Relaxed structures: Im-3m Nb(110) on Pm-3m PrHg(110)

8 cells of Nb(110) on 3 of PrHg(110), with [001] along [1-11]; the film is strained by +0.6% and +0.6% in the plane and −0.8% along its normal. The learned potential PET-MAD placed the film on the substrate, for up to three pairs of terminations. DFT then relaxed up to 6 Å on each side of the interface, with the rest of the substrate held and the rest of the film rigid, and the same atoms of each slab alone.

The interface (Hg15Nb40Pr15), relaxed in r2SCAN+rVV10:
70
Lattice="3.8251 5.4096 0 -7.6502 5.4096 0 0 0 36" pbc="T T F"
Pr -3.829 5.393 6.519
Pr -0.003 5.393 6.519
Pr -3.828 10.802 6.519
Hg -1.915 2.689 6.709
Hg -5.741 8.098 6.709
Hg -1.915 8.098 6.709
Hg -5.73 5.41 9.194
Hg -1.905 5.41 9.194
Hg 1.92 5.41 9.194
Pr 0.002 2.701 9.434
Pr -3.823 8.111 9.434
Pr 0.002 8.111 9.434
Pr 0 0 12.149
Hg -1.913 2.705 12.149
Hg 1.913 2.705 12.149
Pr -3.825 5.41 12.149
Pr 0 5.41 12.149
Hg -1.913 8.114 12.149
Hg -1.881 5.419 14.716
Hg 1.885 5.431 14.715
Hg -5.737 5.424 14.793
Pr -3.823 8.127 14.823
Pr -0.022 2.648 14.993
Pr -3.796 2.789 14.993
Pr 0.005 5.425 17.453
Pr -3.726 5.826 17.53
Pr -3.917 10.434 17.532
Hg -1.906 2.72 17.81
Hg 1.505 2.553 17.857
Hg -1.498 8.299 17.856
Nb 0.01 1.39 20.258
Nb -3.806 4.047 20.255
Nb -0.972 4.121 20.29
Nb 1.94 4.14 20.317
Nb -1.912 6.708 20.318
Nb 1 6.726 20.292
Nb -4.796 6.765 20.35
Nb -2.827 9.495 20.352
Nb -1.898 2.721 22.521
Nb 0.981 2.719 22.528
Nb -0.95 8.13 22.529
Nb -5.722 5.424 22.567
Nb -2.875 5.419 22.566
Nb 0.015 5.425 22.563
Nb 2.906 5.431 22.568
Nb -3.809 8.129 22.572
Nb 0.018 1.367 24.86
Nb -3.807 4.072 24.86
Nb -0.938 4.072 24.86
Nb 1.931 4.072 24.86
Nb -4.763 6.777 24.86
Nb -1.895 6.777 24.86
Nb 0.974 6.777 24.86
Nb -2.851 9.482 24.86
Nb -1.897 2.718 27.191
Nb 0.972 2.718 27.191
Nb -5.722 5.423 27.191
Nb -2.853 5.423 27.191
Nb 0.016 5.423 27.191
Nb 2.885 5.423 27.191
Nb -3.809 8.128 27.191
Nb -0.941 8.128 27.191
Nb 0.015 1.363 29.399
Nb -3.81 4.068 29.399
Nb -0.941 4.068 29.399
Nb 1.928 4.068 29.399
Nb -4.766 6.773 29.399
Nb -1.897 6.773 29.399
Nb 0.972 6.773 29.399
Nb -2.854 9.477 29.399

The strained slab of Im-3m Nb(110) alone (Nb40), relaxed in r2SCAN+rVV10:
40
Lattice="3.8251 5.4096 0 -7.6502 5.4096 0 0 0 22.4" pbc="T T F"
Nb 0.03 1.373 6.662
Nb -3.795 4.078 6.662
Nb -0.926 4.078 6.662
Nb 1.943 4.078 6.662
Nb -4.751 6.782 6.662
Nb -1.882 6.782 6.662
Nb 0.987 6.782 6.662
Nb -2.839 9.487 6.662
Nb -1.882 2.728 8.871
Nb 0.987 2.728 8.871
Nb -5.707 5.432 8.871
Nb -2.838 5.432 8.871
Nb 0.031 5.432 8.871
Nb 2.9 5.432 8.871
Nb -3.794 8.137 8.871
Nb -0.925 8.137 8.871
Nb 0.033 1.376 11.198
Nb -3.792 4.081 11.198
Nb -0.924 4.081 11.198
Nb 1.945 4.081 11.198
Nb -4.749 6.786 11.198
Nb -1.88 6.786 11.198
Nb 0.989 6.786 11.198
Nb -2.836 9.491 11.198
Nb -1.882 2.727 13.529
Nb 0.987 2.727 13.529
Nb -5.707 5.432 13.529
Nb -2.838 5.432 13.529
Nb 0.031 5.432 13.529
Nb 2.899 5.432 13.529
Nb -3.795 8.137 13.529
Nb -0.926 8.137 13.529
Nb 0.03 1.372 15.738
Nb -3.795 4.077 15.738
Nb -0.926 4.077 15.738
Nb 1.943 4.077 15.738
Nb -4.751 6.782 15.738
Nb -1.882 6.782 15.738
Nb 0.986 6.782 15.738
Nb -2.839 9.486 15.738
